Relaxed structures from a DFT study of the reaction SiH2Cl* → SiH* + HCl(g) (elimination from an adsorbed fragment; the group's Cl leaves with one of its own H atoms) at the two atoms of one dimer (Ge-SiH2Cl and Ge-H) on otherwise H-covered Ge(001)-2×1

They can include metastable forms and reference structures, such as a clean host or a free molecule. Learned potentials proposed many of the starting structures, and made any amorphous part.

A slab (ClGe112H49Si), relaxed in r2SCAN+rVV10 with the first 64 atoms held:
163
Lattice="16.001 0 0 0 16.001 0 0 0 25" pbc="T T F"
H 2 0.829 6
H 6 0.829 6
H 10.001 0.829 6
H 14.001 0.829 6
H 2 3.171 6
H 6 3.171 6
H 10.001 3.171 6
H 14.001 3.171 6
H 2 4.829 6
H 6 4.829 6
H 10.001 4.829 6
H 14.001 4.829 6
H 2 7.171 6
H 6 7.171 6
H 10.001 7.171 6
H 14.001 7.171 6
H 2 8.83 6
H 6 8.83 6
H 10.001 8.83 6
H 14.001 8.83 6
H 2 11.172 6
H 6 11.172 6
H 10.001 11.172 6
H 14.001 11.172 6
H 2 12.83 6
H 6 12.83 6
H 10.001 12.83 6
H 14.001 12.83 6
H 2 15.172 6
H 6 15.172 6
H 10.001 15.172 6
H 14.001 15.172 6
Ge 2 2 7
Ge 6 2 7
Ge 10.001 2 7
Ge 14.001 2 7
Ge 2 6 7
Ge 6 6 7
Ge 10.001 6 7
Ge 14.001 6 7
Ge 2 10.001 7
Ge 6 10.001 7
Ge 10.001 10.001 7
Ge 14.001 10.001 7
Ge 2 14.001 7
Ge 6 14.001 7
Ge 10.001 14.001 7
Ge 14.001 14.001 7
Ge 0 2 8.414
Ge 4 2 8.414
Ge 8.001 2 8.414
Ge 12.001 2 8.414
Ge 0 6 8.414
Ge 4 6 8.414
Ge 8.001 6 8.414
Ge 12.001 6 8.414
Ge 0 10.001 8.414
Ge 4 10.001 8.414
Ge 8.001 10.001 8.414
Ge 12.001 10.001 8.414
Ge 0 14.001 8.414
Ge 4 14.001 8.414
Ge 8.001 14.001 8.414
Ge 12.001 14.001 8.414
Ge 4.031 0 9.823
Ge 7.969 0 9.823
Ge 12.031 0 9.824
Ge 15.969 0 9.823
Ge 4.03 4 9.822
Ge 7.969 4 9.822
Ge 12.034 3.999 9.822
Ge 15.969 4.001 9.823
Ge 4.03 8 9.821
Ge 7.969 8.001 9.822
Ge 12.034 8 9.821
Ge 15.97 8.001 9.823
Ge 4.03 12.001 9.822
Ge 7.969 12.001 9.822
Ge 12.034 12.001 9.822
Ge 15.969 12 9.823
Ge 2 0 11.15
Ge 10.002 3.997 11.146
Ge 10.002 8.001 11.146
Ge 10.002 12.004 11.146
Ge 10 0 11.151
Ge 2 4 11.15
Ge 2 8 11.15
Ge 2 12 11.15
Ge 6 0 11.32
Ge 14 0 11.322
Ge 5.999 3.999 11.319
Ge 14 4.001 11.323
Ge 5.999 8.001 11.318
Ge 14.001 8 11.322
Ge 5.999 12.002 11.319
Ge 14 12 11.323
Ge 1.999 2 12.513
Ge 10 2 12.515
Ge 2 6 12.514
Ge 10.006 5.999 12.505
Ge 2 10 12.514
Ge 10.006 10.003 12.505
Ge 1.999 14.001 12.513
Ge 9.999 14.001 12.515
Ge 6 2 12.783
Ge 13.999 2 12.785
Ge 5.998 6 12.778
Ge 13.999 6.002 12.787
Ge 5.998 10.001 12.778
Ge 14 9.999 12.787
Ge 6 14.001 12.783
Ge 13.999 14 12.785
Ge 0.118 2 14.074
Ge 3.882 1.999 14.072
Ge 8.117 2.002 14.074
Ge 11.88 2.001 14.076
Ge 0.119 6 14.075
Ge 3.883 5.999 14.073
Ge 8.121 6.002 14.056
Ge 11.877 6 14.075
Ge 0.119 10 14.075
Ge 3.884 10.001 14.074
Ge 8.121 9.999 14.055
Ge 11.877 10.001 14.075
Ge 0.118 14.001 14.073
Ge 3.882 14.001 14.073
Ge 8.117 13.999 14.074
Ge 11.88 14 14.076
Ge 0.752 0 15.334
Ge 3.248 -0.001 15.334
Ge 8.75 0 15.335
Ge 11.246 0 15.335
Ge 0.753 4 15.335
Ge 3.249 3.999 15.335
Ge 8.748 4.007 15.332
Ge 11.243 4.001 15.337
Ge 0.755 8 15.336
Ge 3.251 8 15.334
Ge 8.739 8.001 15.337
Ge 11.24 8.001 15.34
Ge 0.753 12.001 15.335
Ge 3.249 12.001 15.335
Ge 8.748 11.994 15.332
Ge 11.243 12 15.337
H 0.216 -0.001 16.776
H 3.784 0 16.776
H 8.214 0 16.776
H 11.781 0 16.778
H 0.218 3.999 16.777
H 3.786 4.001 16.776
H 8.21 4.013 16.773
H 11.778 4.004 16.779
H 0.221 8 16.779
H 3.79 8 16.776
H 11.771 8.001 16.782
H 0.217 12.001 16.777
H 3.786 12.001 16.777
H 8.21 11.986 16.773
H 11.777 11.999 16.779
Si 7.733 8.002 17.493
H 6.893 6.792 17.676
H 6.888 9.209 17.669
Cl 9.156 8.009 18.986

A slab (Ge112H48Si), relaxed in r2SCAN+rVV10 with the first 64 atoms held:
161
Lattice="16.001 0 0 0 16.001 0 0 0 25" pbc="T T F"
H 2 0.829 6
H 6 0.829 6
H 10.001 0.829 6
H 14.001 0.829 6
H 2 3.171 6
H 6 3.171 6
H 10.001 3.171 6
H 14.001 3.171 6
H 2 4.829 6
H 6 4.829 6
H 10.001 4.829 6
H 14.001 4.829 6
H 2 7.171 6
H 6 7.171 6
H 10.001 7.171 6
H 14.001 7.171 6
H 2 8.83 6
H 6 8.83 6
H 10.001 8.83 6
H 14.001 8.83 6
H 2 11.172 6
H 6 11.172 6
H 10.001 11.172 6
H 14.001 11.172 6
H 2 12.83 6
H 6 12.83 6
H 10.001 12.83 6
H 14.001 12.83 6
H 2 15.172 6
H 6 15.172 6
H 10.001 15.172 6
H 14.001 15.172 6
Ge 2 2 7
Ge 6 2 7
Ge 10.001 2 7
Ge 14.001 2 7
Ge 2 6 7
Ge 6 6 7
Ge 10.001 6 7
Ge 14.001 6 7
Ge 2 10.001 7
Ge 6 10.001 7
Ge 10.001 10.001 7
Ge 14.001 10.001 7
Ge 2 14.001 7
Ge 6 14.001 7
Ge 10.001 14.001 7
Ge 14.001 14.001 7
Ge 0 2 8.414
Ge 4 2 8.414
Ge 8.001 2 8.414
Ge 12.001 2 8.414
Ge 0 6 8.414
Ge 4 6 8.414
Ge 8.001 6 8.414
Ge 12.001 6 8.414
Ge 0 10.001 8.414
Ge 4 10.001 8.414
Ge 8.001 10.001 8.414
Ge 12.001 10.001 8.414
Ge 0 14.001 8.414
Ge 4 14.001 8.414
Ge 8.001 14.001 8.414
Ge 12.001 14.001 8.414
Ge 7.97 0 9.819
Ge 15.973 0 9.821
Ge 4.021 3.999 9.819
Ge 7.966 4.003 9.827
Ge 12.013 4.01 9.838
Ge 15.963 4.001 9.823
Ge 4.029 7.999 9.822
Ge 7.966 7.999 9.825
Ge 12.029 7.993 9.83
Ge 15.969 7.999 9.824
Ge 4.035 12 9.821
Ge 7.973 12.001 9.821
Ge 12.045 12.004 9.814
Ge 15.98 12.002 9.818
Ge 4.03 15.999 9.818
Ge 12.042 15.998 9.816
Ge 2.002 0 11.149
Ge 10.01 -0.001 11.131
Ge 10.015 12.014 11.131
Ge 1.994 4.001 11.151
Ge 9.977 4.035 11.19
Ge 2 7.997 11.152
Ge 9.992 8.001 11.162
Ge 2.008 11.998 11.15
Ge 14.007 0.002 11.318
Ge 5.99 3.994 11.31
Ge 13.993 4.003 11.323
Ge 5.996 7.989 11.319
Ge 14.001 7.997 11.325
Ge 6.004 11.993 11.318
Ge 14.014 12.008 11.309
Ge 5.997 15.991 11.31
Ge 2.001 2 12.512
Ge 10.014 1.993 12.491
Ge 2 5.999 12.519
Ge 2.013 9.998 12.514
Ge 10.036 10.018 12.487
Ge 2.005 14 12.511
Ge 10.008 14.006 12.502
Ge 9.975 6.041 12.601
Ge 5.99 1.988 12.763
Ge 14.005 2 12.782
Ge 5.983 5.985 12.778
Ge 13.999 5.997 12.795
Ge 5.998 9.99 12.777
Ge 14.026 10.012 12.765
Ge 6.002 13.994 12.778
Ge 14.009 14.003 12.778
Ge 8.119 1.95 14.015
Ge 8.145 9.998 14.012
Ge 11.919 10.028 14.05
Ge 0.121 2 14.073
Ge 3.884 1.999 14.072
Ge 11.886 2 14.066
Ge 0.119 6 14.078
Ge 3.881 6 14.083
Ge 11.886 6.013 14.114
Ge 0.129 10.001 14.068
Ge 3.89 9.993 14.083
Ge 0.124 14 14.07
Ge 3.887 13.999 14.071
Ge 8.124 13.987 14.06
Ge 11.889 14.01 14.062
Ge 8.03 5.972 14.18
Ge 11.248 0.002 15.327
Ge 8.747 3.9 15.323
Ge 0.757 3.998 15.337
Ge 3.254 3.998 15.338
Ge 11.243 3.99 15.343
Ge 0.754 8.003 15.333
Ge 3.25 7.996 15.347
Ge 0.759 12 15.331
Ge 3.254 12 15.334
Ge 8.764 11.984 15.306
Ge 11.259 12.011 15.32
Ge 0.756 15.999 15.332
Ge 3.252 15.999 15.331
Ge 8.753 15.985 15.317
Ge 11.324 8.055 15.352
Ge 8.833 8.173 15.47
Si 7.305 6.8 16.55
H 8.221 11.966 16.746
H 3.788 -0.001 16.773
H 8.207 0.007 16.754
H 11.78 0 16.77
H 8.212 3.75 16.753
H 0.22 3.993 16.778
H 3.789 3.993 16.78
H 11.757 3.965 16.792
H 0.206 8.009 16.771
H 3.772 7.996 16.791
H 11.897 8.072 16.78
H 0.22 11.998 16.772
H 3.787 12.006 16.777
H 11.793 12.004 16.763
H 0.22 15.997 16.774
H 8.433 6.079 17.268
